Relaxed structures: Pmn21 AgCu2PS4(010) on Pnma YCuS2(100)

1 cell of AgCu2PS4(010) on 2 of YCuS2(100), with [001] along [001]; the film is strained by +3.7% and +1.3% in the plane and −2.5% along its normal. The learned potential PET-MAD placed the film on the substrate, for up to three pairs of terminations. DFT then relaxed up to 6 Å on each side of the interface, with the rest of the substrate held and the rest of the film rigid, and the same atoms of each slab alone.

The interface (6 Ag, 24 Cu, 6 P, 48 S and 12 Y atoms), relaxed in r2SCAN+rVV10:
96
Lattice="0 6.2292 0 -7.8602 0 0 0 0 50.4" pbc="T T F"
S -4.909 4.713 6.772
S -0.979 4.713 6.772
Y -6.875 6.043 7.827
Y -2.945 6.043 7.827
Cu -4.9 3.857 8.876
Cu -0.97 3.857 8.876
S -4.913 1.51 8.979
S -0.983 1.51 8.979
Cu -6.877 2.311 10.103
Cu -2.947 2.311 10.103
S -6.875 4.642 10.089
S -2.945 4.642 10.089
Y -4.912 6.207 11.312
Y -0.982 6.207 11.312
S -6.878 1.491 12.245
S -2.948 1.491 12.245
S -4.913 4.606 13.475
S -0.983 4.606 13.475
Y -6.878 3.086 14.416
Y -2.948 3.086 14.416
Cu -4.913 5.463 15.591
Cu -0.983 5.463 15.591
S -4.913 1.57 15.695
S -0.983 1.57 15.695
S -6.878 4.659 16.723
S -2.948 4.659 16.723
Cu -6.878 0.766 16.827
Cu -2.948 0.766 16.827
Y -4.913 3.143 18.003
Y -0.983 3.143 18.003
S -6.878 1.623 18.943
S -2.948 1.623 18.943
S -4.913 4.738 20.174
S -0.983 4.738 20.174
Y -6.897 0.028 21.102
Y -2.93 0.028 21.102
S -4.915 1.615 22.249
Cu -0.983 3.86 22.288
Cu -4.918 3.959 22.319
S -0.985 1.504 22.438
Cu -6.86 2.425 23.361
Cu -2.971 2.429 23.358
S -6.896 4.747 23.455
S -2.933 4.748 23.453
Y -4.913 0.167 24.493
Y -0.987 6.207 24.936
S -6.827 1.616 25.479
S -3.003 1.621 25.476
S -7.248 4.8 27.315
S -2.629 4.801 27.32
Cu -2.919 2.55 27.548
Cu -6.957 2.551 27.543
S -1.005 1.409 28.25
Ag -4.939 5.601 28.292
P -1.007 5.578 28.382
S -4.939 1.945 28.513
S -1.005 5.032 30.377
P -4.94 2.443 30.525
Ag -1.012 2.542 30.531
S -4.939 4.537 30.697
Cu -6.851 5.591 31.374
Cu -3.023 5.591 31.364
S -6.627 1.648 31.462
S -3.254 1.645 31.459
S -7.148 4.762 33.513
S -2.702 4.755 33.499
Cu -6.907 2.47 33.604
Cu -2.963 2.469 33.596
S -1.02 1.405 34.148
P -1.004 5.559 34.388
Ag -4.922 5.63 34.596
S -4.941 1.935 34.651
S -1.01 5.047 36.399
Ag -0.991 2.516 36.456
P -4.931 2.441 36.663
S -4.949 4.516 36.904
Cu -2.977 5.583 37.443
S -3.216 1.646 37.539
Cu -6.894 5.581 37.453
S -6.629 1.636 37.552
S -7.151 4.751 39.594
S -2.722 4.754 39.59
Cu -6.9 2.458 39.705
Cu -2.966 2.464 39.693
S -1.004 1.391 40.181
P -1.007 5.555 40.456
S -4.931 1.974 40.736
Ag -4.937 5.639 40.771
Ag -1.003 2.49 42.514
S -1.006 5.037 42.476
P -4.934 2.409 42.8
Cu -3.115 5.75 42.949
Cu -6.756 5.748 42.954
S -4.935 4.492 43.207
S -6.636 1.641 43.649
S -3.23 1.644 43.649

The strained slab of Pmn21 AgCu2PS4(010) alone (6 Ag, 12 Cu, 6 P and 24 S atoms), relaxed in r2SCAN+rVV10:
48
Lattice="0 6.2292 0 -7.8602 0 0 0 0 30.24" pbc="T T F"
S -7.169 4.742 6.996
S -2.726 4.742 7.004
S -1.016 1.363 7.465
Cu -7.058 2.613 7.674
Cu -2.834 2.612 7.676
P -1.016 5.494 7.86
Ag -4.954 5.575 8.11
S -4.947 1.893 8.16
Ag -1.014 2.503 9.87
S -1.01 5.071 9.917
P -4.946 2.424 10.178
S -4.943 4.49 10.45
Cu -2.987 5.575 10.948
S -6.667 1.636 11.049
S -3.224 1.635 11.044
Cu -6.898 5.575 10.957
S -7.155 4.746 13.109
S -2.709 4.739 13.095
Cu -6.914 2.454 13.2
Cu -2.97 2.454 13.193
S -1.027 1.389 13.745
P -1.011 5.543 13.984
S -4.948 1.919 14.248
Ag -4.929 5.614 14.192
S -1.017 5.031 15.995
Ag -0.998 2.501 16.052
P -4.937 2.425 16.26
S -4.956 4.5 16.5
Cu -6.901 5.565 17.049
Cu -2.984 5.567 17.04
S -6.636 1.621 17.149
S -3.223 1.63 17.136
S -7.158 4.735 19.19
S -2.729 4.739 19.187
Cu -6.907 2.442 19.302
Cu -2.973 2.448 19.289
S -1.011 1.375 19.778
P -1.014 5.539 20.052
S -4.938 1.959 20.332
Ag -4.944 5.623 20.368
Ag -1.01 2.474 22.111
S -1.013 5.021 22.072
P -4.941 2.394 22.396
Cu -3.121 5.734 22.546
Cu -6.763 5.732 22.551
S -4.942 4.476 22.803
S -6.643 1.625 23.246
S -3.237 1.628 23.245
